Relaxed surfaces of PtRu2W9C8 (P-6m2)

Miller indices refer to the conventional cell with roughly a = 2.9 Å, c = 31.5 Å. A slab's termination, or an adsorbate's site, needn't be the most stable one. Unless it was free, the lattice is the bulk crystal's, which may come from another functional.

A (0001) slab (8 C, 1 Pt, 2 Ru and 9 W atoms), relaxed in r2SCAN with the first 15 atoms held:
20
Lattice="2.8913 0 0 -1.4456 2.5039 0 0 0 43.8111" pbc="T T F"
W 0 0 12.274
C 0 1.669 13.701
W 0 0 15.12
C 0 1.669 16.543
W 0 0 17.964
C 0 1.669 19.386
W 0 0 20.807
C 0 1.669 22.228
W 0 0 23.65
C 0 1.669 25.071
W 0 0 26.494
C 0 1.669 27.912
W 0 0 29.34
C 0 1.669 30.747
W 0 0 32.172
Ru 0 1.669 7.423
W 0 0 9.44
C 0 1.669 10.867
Ru 0 1.669 34.236
Pt 0 0 36.403
